Relaxed structures from a DFT study of Si on Al's site in YAl3N4 (Cm)

They can include metastable forms and reference structures, such as a clean host or a free molecule. Learned potentials proposed many of the starting structures, and made any amorphous part.

A periodic cell (Al26N36SiY9, charge +1), relaxed in r2SCAN:
72
Lattice="0 -9.8123 0 9.1326 0 5.0285 -8.6343 -4.9061 5.0669" pbc="T T T"
N 0.153 -8.186 1.35
N 0.148 -4.907 1.348
N 0.154 -1.629 1.349
Al 1.857 -8.2 2.065
Al 1.852 -4.905 2.09
Al 1.857 -1.611 2.065
Al -1.314 -8.165 2.462
Al -1.332 -4.91 2.455
Al -1.314 -1.654 2.461
N 4.713 -8.178 3.434
N 4.722 -4.909 3.419
N 4.714 -1.642 3.435
N -1.102 -9.816 3.496
N -1.197 -6.545 3.451
N -1.197 -3.275 3.451
N 1.226 -11.336 3.987
N -4.629 -9.811 3.967
N 1.226 -8.286 3.987
N -4.647 -6.54 3.961
N 1.299 -4.904 3.967
N -4.647 -3.267 3.961
Al 6.334 -4.904 4.444
Al -5.522 -11.445 4.477
Si 0.393 -9.81 4.46
Al -5.521 -8.177 4.476
Al 6.332 -8.173 4.452
Al 0.388 -6.536 4.497
Al -5.524 -4.904 4.472
Al 0.389 -3.272 4.497
Al 6.333 -1.635 4.453
Y -2.694 -9.812 5.048
Y 3.208 -8.181 5.028
Y -2.719 -6.541 5.043
Y 3.244 -4.905 5.043
Y -2.718 -3.276 5.044
Y 3.207 -1.631 5.028
Y -8.618 -11.449 5.065
Y -8.618 -8.179 5.063
N 0.119 -9.812 6.348
N -2.567 -11.448 6.391
N 3.388 -9.812 6.368
N -2.567 -8.179 6.391
N 3.364 -6.555 6.379
N -2.56 -4.909 6.397
N 3.366 -3.257 6.38
N -5.825 -11.456 6.541
N -5.826 -8.166 6.54
N 6.058 -8.184 6.52
N 0.112 -6.539 6.505
N -5.807 -4.906 6.527
N 6.032 -4.907 6.497
N 0.114 -3.27 6.506
N 6.058 -1.627 6.522
Al -0.86 -11.47 7.115
Al 5.075 -9.811 7.122
Al -0.859 -8.152 7.114
Al 5.069 -6.546 7.125
Al -0.857 -4.905 7.135
Al 5.07 -3.266 7.126
Al -4.044 -11.45 7.51
Al 1.917 -9.815 7.48
Al -4.044 -8.18 7.51
Al 1.884 -6.544 7.492
Al -4.032 -4.91 7.516
Al 1.885 -3.274 7.492
N 1.994 -11.439 8.461
N 1.996 -8.191 8.462
N 1.998 -4.909 8.474
N -1.406 -11.44 8.987
N -1.407 -8.179 8.986
N -1.428 -4.904 8.999
Y 0.497 -4.907 10.081

A periodic cell (Al26N36SiY9, charge -1), relaxed in r2SCAN:
72
Lattice="0 -9.8123 0 9.1326 0 5.0285 -8.6343 -4.9061 5.0669" pbc="T T T"
N 0.165 -8.082 1.211
N 0.167 -1.73 1.22
N 0.156 -4.908 1.289
Al 1.854 -8.15 1.979
Al 1.857 -1.664 1.981
Al 1.854 -4.907 2.054
Al -1.344 -8.114 2.288
Al -1.346 -1.694 2.293
Al -1.318 -4.907 2.416
N -1.172 -9.809 3.076
N 4.636 -8.201 3.449
N -1.215 -6.554 3.407
N -1.215 -3.258 3.405
N 4.639 -1.611 3.448
N 4.686 -4.906 3.468
N 1.229 -11.372 3.831
N 1.224 -8.254 3.828
N 1.253 -4.904 3.941
N -4.513 -9.809 4.017
N 7.188 -9.812 3.974
N 7.055 -6.605 4.043
N -4.553 -6.521 3.986
N -4.554 -3.293 3.987
N 7.058 -3.208 4.045
Si 0.257 -9.814 4.187
Al 0.373 -6.577 4.441
Al 0.372 -3.234 4.442
Al 6.249 -8.21 4.502
Al -5.476 -4.908 4.471
Al 6.274 -4.907 4.513
Al 6.251 -1.604 4.499
Al -5.407 -11.457 4.551
Al -5.412 -8.167 4.552
Y 3.114 -11.413 5.048
Y -2.458 -9.825 4.99
Y 3.11 -8.209 5.046
Y 3.183 -4.912 5.039
Y -2.648 -13.059 5.085
Y -2.649 -6.558 5.09
Y -8.614 -4.907 5.056
N -2.551 -11.403 6.42
N 3.339 -9.813 6.426
N -2.552 -8.227 6.417
N 3.369 -6.557 6.36
N -2.566 -4.904 6.427
N 3.369 -3.26 6.36
N 0.113 -13.047 6.548
N 5.982 -8.179 6.503
N 0.112 -6.581 6.546
N -5.828 -4.907 6.464
N 6.018 -4.905 6.531
N 5.981 -1.632 6.5
N -5.765 -11.44 6.554
N -5.764 -8.187 6.552
Al 5.066 -6.542 7.132
Al 5.066 -3.267 7.134
Al 5.059 -9.812 7.159
Al -0.859 -4.907 7.176
Al -0.891 -11.384 7.281
Al -0.894 -8.242 7.282
Al -4.027 -11.436 7.545
Al -4.026 -8.19 7.545
Al 1.932 -6.553 7.522
Al -4.087 -4.906 7.506
Al 1.932 -3.26 7.523
N 0.121 -9.812 7.584
Al 1.972 -9.814 7.702
N 2.038 -4.907 8.47
N 2.184 -11.514 8.558
N 2.181 -8.113 8.557
Y 0.475 -11.374 9.917
Y 0.475 -8.249 9.923

A periodic cell (Al26N36SiY9, atomic moments summing to 0.6 μB), relaxed in r2SCAN:
72
Lattice="0 -9.8123 0 9.1326 0 5.0285 -8.6343 -4.9061 5.0669" pbc="T T T"
N 0.164 -8.118 1.257
N 0.151 -4.907 1.323
N 0.164 -1.698 1.26
Al 1.873 -8.16 1.985
Al 1.873 -1.653 1.985
Al 1.852 -4.906 2.074
Al -1.348 -8.114 2.33
Al -1.349 -1.696 2.332
Al -1.328 -4.906 2.437
N -1.148 -9.811 3.183
N 4.658 -8.19 3.45
N -1.212 -6.554 3.426
N -1.213 -3.257 3.426
N 4.658 -1.623 3.449
N 4.7 -4.906 3.458
N 1.234 -11.357 3.86
N 1.232 -8.266 3.858
N -4.52 -9.812 4.024
N 7.189 -9.812 3.965
N 7.11 -6.586 4.027
N -4.586 -6.529 3.98
N 1.266 -4.905 3.957
N -4.588 -3.284 3.981
N 7.111 -3.225 4.028
Si 0.356 -9.812 4.094
Al -5.441 -11.45 4.532
Al -5.44 -8.175 4.532
Al 6.272 -8.199 4.494
Al 0.369 -6.556 4.472
Al -5.491 -4.908 4.468
Al 6.288 -4.906 4.507
Al 0.369 -3.255 4.472
Al 6.271 -1.614 4.494
Y -2.511 -9.811 5.022
Y -2.679 -13.077 5.08
Y 3.144 -11.42 5.059
Y 3.144 -8.208 5.059
Y -2.678 -6.551 5.08
Y 3.203 -4.907 5.052
N -2.555 -11.42 6.413
N 3.357 -9.814 6.431
N -2.556 -8.206 6.415
N 3.361 -6.558 6.372
N -2.564 -4.907 6.424
N 3.36 -3.257 6.375
N 6.004 -8.178 6.512
N 0.109 -6.569 6.531
N -5.819 -4.906 6.481
N 6.018 -4.904 6.531
N 0.108 -3.246 6.531
N 6.003 -1.633 6.512
N -5.784 -11.441 6.552
N -5.784 -8.184 6.551
Al 5.06 -6.542 7.135
Al 5.059 -3.268 7.136
N 0.096 -9.813 7.201
Al 5.067 -9.811 7.16
Al -0.858 -4.907 7.164
Al -0.889 -11.422 7.258
Al -0.889 -8.205 7.259
Al -4.032 -11.436 7.535
Al -4.032 -8.189 7.536
Al 1.914 -6.555 7.522
Al -4.065 -4.906 7.517
Al 1.911 -3.26 7.523
Al 1.923 -9.814 7.632
N 2.125 -11.486 8.543
N 2.127 -8.142 8.542
N 2.022 -4.908 8.474
Y 0.493 -11.401 9.992
Y 0.495 -8.226 9.992
Y 0.507 -4.908 10.075

A periodic cell (Al26N36SiY9, charge +1), relaxed in r2SCAN:
72
Lattice="0 -9.8123 0 9.1326 0 5.0285 -8.6343 -4.9061 5.0669" pbc="T T T"
N 0.185 -8.194 1.349
N 0.152 -4.909 1.331
N 0.187 -1.623 1.349
Al 1.874 -8.159 2.11
Al 1.852 -4.906 2.084
Al 1.876 -1.652 2.109
Al -1.316 -8.189 2.449
Al -1.33 -4.912 2.443
Al -1.315 -1.635 2.448
N -1.2 -9.819 3.436
N 4.71 -8.29 3.364
N -1.206 -6.55 3.43
N 4.703 -4.91 3.425
N -1.205 -3.273 3.43
N 4.711 -1.529 3.364
N 1.281 -4.906 3.95
N -4.631 -9.812 3.966
N 1.301 -8.175 3.972
N -4.618 -6.549 3.964
N -4.618 -3.262 3.963
N 1.302 -1.637 3.971
Al -5.521 -11.446 4.479
Al 0.408 -9.813 4.479
Al -5.519 -8.179 4.48
Al 6.333 -8.196 4.456
Al 0.404 -6.54 4.468
Al -5.482 -4.906 4.452
Al 6.314 -4.906 4.461
Al 0.406 -3.272 4.468
Al 6.335 -1.617 4.456
Y -2.697 -9.815 5.046
Y 3.236 -8.189 5.041
Y -2.693 -6.539 5.045
Y 3.203 -4.909 5.044
Y -2.693 -3.278 5.043
Y 3.238 -1.631 5.04
N -2.573 -11.462 6.392
N 3.348 -9.817 6.392
N -2.572 -8.169 6.393
N 3.358 -6.552 6.386
N 3.358 -3.267 6.386
N -5.808 -11.449 6.533
N 0.093 -9.813 6.518
N -5.808 -8.176 6.533
N 6.028 -8.183 6.478
N 0.082 -6.529 6.512
N -2.655 -4.908 6.463
N 6.029 -4.908 6.495
N 0.081 -3.285 6.512
N 6.029 -1.631 6.477
N -5.683 -4.906 6.607
Al -0.867 -11.45 7.139
Al 5.064 -9.814 7.127
Al -0.866 -8.176 7.139
Al 5.071 -6.544 7.118
Al -0.873 -4.907 7.149
Al 5.072 -3.271 7.117
Al -4.055 -11.456 7.488
Al 1.864 -9.818 7.502
Al -4.054 -8.176 7.488
Al 1.875 -6.548 7.5
Si -4.042 -4.91 7.499
Al 1.874 -3.276 7.498
N 1.994 -11.457 8.485
N 1.995 -8.181 8.486
N 2.023 -4.911 8.494
N -1.453 -11.46 9.005
N -1.451 -8.164 9.005
N -1.416 -4.905 9.004
Y 0.493 -11.459 10.091
Y 0.494 -8.171 10.091
Y 0.507 -4.908 10.081

A periodic cell (Al26N36SiY9, charge -1), relaxed in r2SCAN:
72
Lattice="0 -9.8123 0 9.1326 0 5.0285 -8.6343 -4.9061 5.0669" pbc="T T T"
N 0.043 -8.123 1.34
N 0.039 -1.708 1.338
N 0.143 -4.914 1.404
Al 1.798 -8.243 2.017
Al 1.793 -1.59 2.015
Al 1.858 -4.911 2.122
Al -1.373 -8.162 2.486
Al -1.373 -4.911 2.475
Al -1.375 -1.659 2.485
Si 4.65 -9.805 2.819
N -1.224 -9.818 3.443
N 4.739 -4.908 3.435
N 4.956 -8.098 3.508
N -1.282 -6.523 3.5
N -1.282 -3.298 3.499
N 4.948 -1.711 3.501
N -4.657 -9.813 3.946
N 1.232 -8.169 3.916
N -4.64 -6.535 3.928
N -4.641 -3.281 3.928
N 1.233 -1.648 3.914
N 7.292 -9.812 4.025
N 1.284 -4.909 3.984
Al -5.617 -4.91 4.344
Al -5.518 -11.467 4.446
Al -5.518 -8.162 4.446
Al 0.387 -9.815 4.453
Al 0.365 -6.544 4.465
Al 6.357 -4.906 4.47
Al 0.365 -3.274 4.465
Al 6.475 -8.147 4.567
Al 6.47 -1.665 4.562
Y 3.236 -8.235 4.875
Y 3.237 -1.574 4.873
Y -2.728 -9.811 5.021
Y -2.771 -13.137 5.135
Y -8.572 -11.42 5.066
Y -8.576 -8.224 5.062
Y -2.771 -6.491 5.137
Y -8.475 -4.912 5.102
Y 3.229 -4.908 5.053
N -6.291 -4.919 6.104
N 3.361 -9.812 6.325
N 3.354 -6.611 6.313
N 3.351 -3.202 6.31
N -2.554 -11.438 6.376
N -2.555 -8.189 6.376
N -5.802 -11.476 6.539
N 0.11 -9.812 6.495
N -5.803 -8.16 6.541
N 6.035 -8.178 6.536
N 0.045 -6.545 6.49
N 6.001 -4.906 6.483
N 0.047 -3.267 6.487
N 6.031 -1.637 6.534
N -2.711 -4.904 6.624
Al -0.85 -11.435 7.134
Al 5.045 -9.813 7.102
Al -0.852 -8.19 7.134
Al 5.041 -6.569 7.102
Al 5.037 -3.244 7.1
Al -0.874 -4.906 7.224
Al 1.899 -9.812 7.447
Al 1.852 -6.565 7.4
Al 1.85 -3.247 7.401
Al -3.993 -11.439 7.526
Al -3.995 -8.187 7.527
N 1.942 -4.906 8.274
N 2.012 -11.451 8.439
N 2.013 -8.172 8.439
N -1.345 -11.402 9.018
N -1.35 -8.219 9.018

A periodic cell (Al26N36SiY9, charge -1, atomic moments summing to 1.1 μB), relaxed in r2SCAN:
72
Lattice="0 -9.8123 0 9.1326 0 5.0285 -8.6343 -4.9061 5.0669" pbc="T T T"
Y 0.008 -6.542 0.015
Y 0.01 -3.274 0.015
N 0.164 -8.208 1.322
N 0.163 -1.608 1.321
N 0.154 -4.908 1.36
Al 1.837 -8.171 2.116
Al 1.858 -4.907 2.103
Al 1.836 -1.641 2.116
Al -1.331 -8.196 2.433
Al -1.331 -1.619 2.432
Al -1.349 -4.908 2.468
Si 4.43 -9.812 2.614
N -1.203 -9.814 3.42
N 4.727 -8.163 3.409
N -1.24 -6.58 3.379
N 4.715 -4.908 3.419
N -1.238 -3.237 3.38
N 4.73 -1.651 3.407
N -4.625 -9.813 3.982
N 1.235 -8.135 3.969
N -4.59 -6.545 3.98
N 1.298 -4.906 3.961
N -4.593 -3.271 3.978
N 1.235 -1.676 3.968
Al -5.499 -11.457 4.493
Al 0.402 -9.813 4.462
Al -5.498 -8.169 4.492
Al 6.327 -8.18 4.465
Al 0.34 -6.49 4.481
Al -5.475 -4.908 4.46
Al 6.316 -4.906 4.468
Al 0.341 -3.323 4.482
Al 6.329 -1.634 4.464
Y 3.197 -11.411 4.993
Y -2.684 -9.813 5.033
Y 3.195 -8.215 4.997
Y -2.652 -6.468 5.098
Y 3.226 -4.908 5.057
Y -2.653 -3.344 5.095
N -2.554 -11.453 6.384
N 3.346 -9.816 6.423
N -2.553 -8.174 6.385
N 3.359 -6.562 6.391
N 3.356 -3.253 6.387
N -5.815 -11.453 6.537
N 0.107 -9.814 6.531
N -5.816 -8.173 6.536
N 6.027 -8.193 6.48
N 6.011 -4.907 6.486
N 6.026 -1.623 6.481
N 0.072 -6.551 6.556
N -5.772 -4.907 6.599
N -2.829 -4.905 6.615
N 0.074 -3.262 6.557
Al 5.049 -9.814 7.122
Al 5.066 -6.558 7.128
Al -0.962 -4.905 7.099
Al 5.064 -3.257 7.126
Al -0.865 -11.444 7.153
Al -0.863 -8.183 7.153
Al -4.037 -11.439 7.486
Al 1.883 -9.815 7.519
Al -4.037 -8.187 7.486
Al 1.878 -6.551 7.496
Al 1.878 -3.264 7.495
N 2.01 -11.454 8.512
N 2.01 -8.175 8.508
N 2.044 -4.908 8.473
N -1.429 -11.444 9.023
N -1.426 -8.181 9.024
N -1.434 -4.906 9.017
Y 0.512 -4.907 10.035

A periodic cell (Al26N36SiY9, charge -3), relaxed in r2SCAN:
72
Lattice="0 -9.8123 0 9.1326 0 5.0285 -8.6343 -4.9061 5.0669" pbc="T T T"
Y 0.037 -6.503 0.022
N 0.103 -8.178 1.317
N 0.066 -1.623 1.327
N 0.107 -4.862 1.388
N 2.636 -9.833 1.569
Al 1.827 -4.886 2.122
Al 1.754 -8.118 2.151
Al 1.713 -1.665 2.151
Al -1.395 -8.203 2.414
Al -1.413 -1.611 2.446
Al -1.413 -4.882 2.478
Al 4.575 -6.532 2.682
N 4.749 -8.488 3.076
N -1.313 -6.598 3.324
N 4.658 -1.511 3.287
N -1.237 -9.802 3.44
N 4.713 -4.661 3.364
N -1.417 -3.186 3.414
N -4.573 -9.822 3.98
N 1.225 -8.114 4.006
N -4.646 -6.58 3.954
N 1.285 -4.88 3.961
N -4.611 -3.276 4.02
N 1.202 -1.668 4
Al 6.256 -8.15 4.32
Al 6.261 -4.901 4.449
Al 6.304 -1.575 4.357
Al -5.478 -11.442 4.546
Al 0.397 -9.793 4.477
Al -5.492 -8.207 4.513
Al -5.469 -4.936 4.541
Al 0.209 -6.36 4.592
Al 0.159 -3.458 4.623
Y 3.274 -8.177 4.902
Y -2.708 -6.423 5.045
Y 3.262 -5.027 4.989
Y 9.101 -3.268 5.026
Y 3.181 -1.737 5.009
Y -2.663 -9.835 5.113
Y -2.761 -13.218 5.319
N -1.138 -4.904 5.391
N 3.339 -9.865 6.326
N 6.004 -8.247 6.424
N -2.511 -8.086 6.35
N 3.339 -6.65 6.436
N 3.425 -3.332 6.4
N 5.996 -1.609 6.417
N -5.884 -11.426 6.531
N -2.546 -11.444 6.514
N 0.105 -9.797 6.545
N -5.855 -8.14 6.519
N 6.005 -4.916 6.48
N 0.302 -12.955 6.715
N 0.286 -6.662 6.735
Al 5.032 -9.832 7.089
Al 5.061 -6.592 7.064
Al -0.502 -4.915 7.088
Al -0.794 -11.425 7.192
Al -0.826 -8.158 7.166
Si -4.256 -5.027 7.235
Al 5.107 -3.286 7.16
Al -4.058 -8.073 7.412
Al 1.91 -9.829 7.496
Al 1.975 -6.632 7.597
Al 2.014 -3.252 7.576
N 2.081 -11.425 8.542
N 2.043 -8.273 8.575
N 2.053 -4.928 8.557
N -1.404 -4.892 8.843
N -1.394 -11.411 9.024
N -1.459 -8.145 9.01
Y 0.471 -14.706 10.068

A periodic cell (Al26N36SiY9, charge -2, atomic moments summing to 0.6 μB), relaxed in r2SCAN:
72
Lattice="0 -9.8123 0 9.1326 0 5.0285 -8.6343 -4.9061 5.0669" pbc="T T T"
N 0.102 -8.178 1.303
N 0.092 -1.623 1.322
N 0.111 -4.895 1.371
N 2.67 -9.818 1.59
Al 1.743 -8.127 2.149
Al 1.823 -4.9 2.117
Al 1.735 -1.665 2.156
Al -1.393 -8.205 2.409
Al -1.405 -1.611 2.424
Al -1.41 -4.895 2.465
Al 4.519 -6.54 2.553
N 4.723 -8.41 3.218
N -1.359 -6.607 3.328
N 4.673 -1.515 3.289
N -1.244 -9.811 3.421
N 4.721 -4.767 3.39
N -1.399 -3.193 3.372
N 1.274 -4.885 3.949
N -4.572 -9.814 3.972
N 1.187 -8.125 3.997
N -4.627 -6.561 3.986
N 7.154 -6.54 3.968
N -4.614 -3.27 4.002
N 1.198 -1.675 4.002
Al 6.304 -8.236 4.348
Al 6.311 -1.591 4.365
Al -5.476 -11.435 4.535
Al 0.378 -9.808 4.469
Al -5.479 -8.199 4.526
Al -5.472 -4.918 4.535
Al 6.286 -4.879 4.461
Al 0.186 -6.359 4.581
Al 0.166 -3.452 4.604
Y 3.197 -8.159 4.939
Y 9.123 -6.517 5.022
Y 3.216 -4.982 5.015
Y 9.121 -3.275 5.03
Y 3.177 -1.694 5.006
Y -2.661 -9.826 5.094
Y -2.7 -6.419 5.112
Y -2.729 -3.393 5.232
N -1.113 -4.903 5.374
N 3.322 -9.841 6.334
N 6.002 -8.236 6.4
N -2.513 -8.111 6.38
N 3.395 -6.612 6.427
N 3.414 -3.296 6.39
N 5.994 -1.6 6.405
N -2.571 -11.47 6.472
N -5.856 -11.439 6.536
N -5.839 -8.159 6.54
N 6.004 -4.912 6.468
N 0.09 -9.813 6.561
N 0.289 -12.95 6.733
N 0.307 -6.669 6.726
Al 5.028 -9.821 7.082
Al 5.097 -6.575 7.118
Al -0.485 -4.917 7.077
Al 5.105 -3.271 7.141
Al -0.835 -11.441 7.191
Al -0.813 -8.165 7.17
Si -4.227 -4.958 7.294
Al -4.05 -8.122 7.447
Al 1.901 -9.822 7.512
Al 2.008 -13.043 7.579
Al 2.003 -6.62 7.589
N 2.066 -4.919 8.543
N 2.072 -11.412 8.558
N 2.062 -8.25 8.574
N -1.389 -4.922 8.836
N -1.448 -8.155 9.016
Y 0.49 -4.905 10.058

A periodic cell (Al26N36SiY9, atomic moments summing to 0.6 μB), relaxed in r2SCAN:
72
Lattice="0 -9.8123 0 9.1326 0 5.0285 -8.6343 -4.9061 5.0669" pbc="T T T"
N 0.056 -8.119 1.335
N 0.056 -1.701 1.336
N 0.139 -4.91 1.378
Al 1.79 -8.2 2.03
Al 1.791 -1.617 2.03
Al 1.848 -4.909 2.108
Al -1.373 -8.164 2.47
Al -1.359 -4.909 2.468
Al -1.374 -1.653 2.47
Si 4.792 -9.814 2.714
N -1.226 -9.815 3.434
N 4.712 -4.908 3.433
N 4.888 -8.186 3.463
N -1.267 -6.532 3.483
N -1.267 -3.285 3.483
N 4.89 -1.63 3.461
N 1.261 -8.174 3.922
N -4.643 -6.536 3.938
N -4.644 -3.279 3.939
N 1.261 -1.641 3.923
N -4.648 -9.813 3.952
N 1.271 -4.907 3.97
Al 0.389 -9.814 4.448
Al -5.593 -4.908 4.39
Al -5.523 -11.459 4.457
Al -5.523 -8.168 4.457
Al 6.446 -8.166 4.549
Al 0.375 -6.547 4.463
Al 6.328 -4.908 4.468
Al 0.374 -3.27 4.463
Al 6.447 -1.65 4.549
Y 3.23 -8.209 4.94
Y 3.231 -1.606 4.938
Y -2.718 -9.815 5.033
Y 3.202 -4.909 5.05
Y -2.757 -6.502 5.102
Y -8.485 -4.91 5.113
Y -2.757 -3.316 5.101
N -6.193 -4.909 6.226
N 3.349 -9.815 6.335
N 3.352 -6.594 6.33
N 3.351 -3.221 6.33
N -2.57 -11.454 6.38
N -2.57 -8.177 6.38
N -5.812 -11.466 6.538
N 0.097 -9.814 6.496
N -5.811 -8.163 6.539
N 6.019 -8.179 6.518
N 0.073 -6.552 6.494
N 6.006 -4.907 6.489
N 0.073 -3.264 6.493
N 6.019 -1.636 6.517
N -2.609 -4.908 6.568
Al -0.863 -11.442 7.13
Al 5.04 -9.814 7.112
Al -0.863 -8.186 7.131
Al 5.043 -6.556 7.108
Al 5.042 -3.259 7.108
Al -0.806 -4.908 7.205
Al 1.86 -6.566 7.432
Al 1.859 -3.248 7.432
Al -4.026 -11.444 7.505
Al 1.882 -9.814 7.458
Al -4.026 -8.184 7.505
N 1.957 -4.907 8.331
N 2.006 -11.448 8.453
N 2.006 -8.179 8.452
N -1.399 -11.423 9.01
N -1.399 -8.204 9.012
N -1.339 -4.907 9.078
Y 0.523 -11.419 10.079
Y 0.524 -8.212 10.079

A periodic cell (Al26N36SiY9, charge +1), relaxed in r2SCAN:
72
Lattice="0 -9.8123 0 9.1326 0 5.0285 -8.6343 -4.9061 5.0669" pbc="T T T"
N 0.161 -8.182 1.356
N 0.146 -4.909 1.354
N 0.161 -1.634 1.354
Al 1.865 -8.17 2.092
Al 1.858 -4.906 2.078
Al 1.865 -1.642 2.093
Al -1.35 -4.911 2.443
Al -1.331 -8.187 2.452
Al -1.33 -1.635 2.452
N -1.209 -9.818 3.438
N 4.732 -8.184 3.413
N -1.224 -6.548 3.437
N 4.719 -4.909 3.42
N -1.223 -3.275 3.438
N 4.732 -1.636 3.413
N -4.635 -9.811 3.956
N 1.282 -8.164 3.978
N -4.625 -6.541 3.965
N 1.286 -4.905 3.95
N -4.625 -3.267 3.963
N 1.281 -1.646 3.979
Al 6.333 -8.157 4.439
Al 0.395 -6.522 4.44
Al 0.395 -3.289 4.441
Al 6.333 -1.654 4.438
Al -5.519 -11.445 4.475
Al 0.397 -9.812 4.479
Al -5.518 -8.177 4.476
Al -5.506 -4.904 4.491
Al 6.322 -4.905 4.462
Y -2.707 -9.812 5.043
Y 3.231 -8.176 5.035
Y 3.221 -4.907 5.031
Y 3.232 -1.64 5.034
Y -8.618 -11.452 5.071
Y -8.618 -8.179 5.072
Y -2.703 -6.537 5.052
Y -8.616 -4.906 5.074
Y -2.705 -3.277 5.051
N -2.56 -11.455 6.39
N 3.358 -9.815 6.379
N -2.56 -8.172 6.39
N 3.348 -6.541 6.389
N -2.469 -4.906 6.443
N 3.346 -3.275 6.388
N -5.813 -11.446 6.523
N 0.101 -9.812 6.519
N -5.814 -8.178 6.522
N 6.039 -8.186 6.469
N -5.782 -4.906 6.534
N 6.02 -4.906 6.492
N 6.039 -1.626 6.469
N 0.04 -6.427 6.582
N 0.04 -3.386 6.584
Al 5.066 -9.813 7.115
Al 5.064 -6.542 7.119
Si -0.884 -4.907 7.142
Al 5.063 -3.27 7.117
Al -0.877 -11.443 7.162
Al -0.876 -8.18 7.161
Al -4.047 -11.447 7.5
Al 1.88 -9.816 7.493
Al -4.047 -8.184 7.499
Al 1.897 -6.525 7.53
Al -4.031 -4.91 7.52
Al 1.894 -3.294 7.528
N 1.996 -11.456 8.473
N 1.997 -8.176 8.474
N 2.023 -4.909 8.517
N -1.371 -4.904 8.895
N -1.419 -11.44 9.014
N -1.418 -8.182 9.013

A periodic cell (Al26N36SiY9, charge -1), relaxed in r2SCAN:
72
Lattice="0 -9.8123 0 9.1326 0 5.0285 -8.6343 -4.9061 5.0669" pbc="T T T"
N 0.012 -8.207 1.243
N 0.013 -1.609 1.245
N 0.128 -4.908 1.37
Al 1.759 -8.258 1.971
Al 1.762 -1.556 1.971
Al 1.856 -4.906 2.066
Al -1.37 -8.167 2.465
Al -1.371 -4.906 2.452
Al -1.371 -1.646 2.466
Al 5.422 -9.812 3.047
N -1.251 -9.812 3.448
N 4.722 -4.908 3.396
N 4.759 -8.087 3.504
N -1.25 -6.523 3.467
N -1.249 -3.288 3.466
N 4.765 -1.728 3.504
N 1.235 -8.196 3.847
N 1.327 -4.905 3.92
N 1.239 -1.615 3.85
N -4.665 -9.812 3.967
N -4.616 -6.523 4.021
N -4.615 -3.291 4.023
Al 0.366 -9.813 4.416
Al 0.41 -6.547 4.378
Al 0.41 -3.265 4.378
Al -5.512 -11.467 4.477
N 6.656 -9.814 4.477
Al -5.512 -8.159 4.477
Al -5.578 -4.908 4.534
Al 6.332 -4.908 4.452
Al 6.256 -8.039 4.73
Al 6.259 -1.777 4.731
Y -2.737 -9.814 5.045
Y 3.144 -8.178 4.971
Y 3.246 -4.906 5.039
Y 3.15 -1.635 4.972
Y -8.587 -11.429 5.057
Y -8.585 -8.198 5.056
Y -2.691 -6.47 5.149
Y -2.691 -3.347 5.149
N 3.358 -9.812 6.326
N 3.391 -6.566 6.349
N -2.556 -11.465 6.395
N -2.555 -8.165 6.395
N 0.205 -6.572 6.358
N -6.064 -4.906 6.355
N 0.202 -3.248 6.361
N 3.39 -3.247 6.354
N -5.851 -11.46 6.495
N 0.11 -9.814 6.505
N -5.849 -8.167 6.495
N 6.003 -4.906 6.506
N -2.179 -4.909 6.587
N 5.98 -8.102 6.67
N 5.978 -1.711 6.67
Al -0.847 -11.462 7.139
Al 5.049 -9.813 7.122
Al -0.846 -8.167 7.138
Si -0.488 -4.911 7.092
Al 5.038 -6.522 7.198
Al 5.037 -3.291 7.2
Al -4.062 -11.459 7.5
Al 1.903 -9.813 7.47
Al -4.06 -8.168 7.502
Al 1.924 -6.533 7.463
Al 1.923 -3.28 7.466
N 2.019 -11.456 8.443
N 2.019 -8.17 8.442
N 2.077 -4.907 8.412
N -1.399 -11.441 9.041
N -1.398 -8.187 9.041
Y 0.298 -4.91 9.844

A periodic cell (Al26N36SiY9, atomic moments summing to 0.6 μB), relaxed in r2SCAN:
72
Lattice="0 -9.8123 0 9.1326 0 5.0285 -8.6343 -4.9061 5.0669" pbc="T T T"
N 0.015 -8.187 1.279
N 0.015 -1.629 1.281
N 0.127 -4.908 1.389
Al 1.764 -8.243 1.992
Al 1.765 -1.569 1.992
Al 1.856 -4.907 2.079
Al -1.381 -8.173 2.479
Al -1.377 -4.908 2.463
Al -1.382 -1.643 2.479
Al 5.441 -9.812 3.005
N 4.725 -4.907 3.404
N -1.251 -9.814 3.457
N 4.795 -8.113 3.494
N -1.267 -6.532 3.483
N -1.268 -3.284 3.483
N 4.796 -1.7 3.494
N 1.239 -8.187 3.881
N 1.305 -4.906 3.936
N 1.24 -1.626 3.882
N -4.663 -9.812 3.975
N -4.65 -6.524 3.992
N -4.65 -3.289 3.993
N 6.833 -9.813 4.313
Al 0.367 -9.813 4.433
Al 0.398 -6.544 4.387
Al 0.396 -3.271 4.386
Al -5.525 -11.459 4.482
Al -5.524 -8.165 4.483
Al -5.6 -4.907 4.505
Al 6.332 -4.907 4.464
Al 6.304 -8.052 4.696
Al 6.306 -1.762 4.696
Y 3.174 -8.186 4.965
Y 3.234 -4.908 5.037
Y 3.175 -1.629 4.966
Y -8.589 -11.421 5.07
Y -2.734 -9.812 5.059
Y -8.588 -8.207 5.07
Y -2.741 -6.478 5.126
Y -2.743 -3.336 5.127
N 3.352 -9.813 6.332
N 3.383 -6.573 6.34
N -6.11 -4.906 6.326
N 3.38 -3.243 6.342
N -2.554 -11.473 6.393
N -2.554 -8.154 6.394
N 0.187 -6.525 6.426
N 0.186 -3.292 6.427
N -5.846 -11.464 6.511
N 0.101 -9.813 6.508
N -5.845 -8.162 6.512
N -2.179 -4.908 6.536
N 6.003 -4.906 6.507
N 5.984 -8.131 6.629
N 5.982 -1.684 6.628
Si -0.516 -4.908 6.988
Al 5.032 -9.813 7.141
Al -0.86 -11.449 7.155
Al -0.859 -8.178 7.155
Al 5.038 -6.531 7.171
Al 5.036 -3.283 7.171
Al -4.052 -11.459 7.508
Al 1.892 -9.813 7.469
Al -4.051 -8.166 7.509
Al 1.942 -6.549 7.475
Al 1.94 -3.267 7.476
N 2.009 -11.45 8.45
N 2.01 -8.176 8.45
N 2.019 -4.908 8.396
N -1.392 -11.433 9.042
N -1.391 -8.193 9.042
Y 0.393 -4.908 9.952
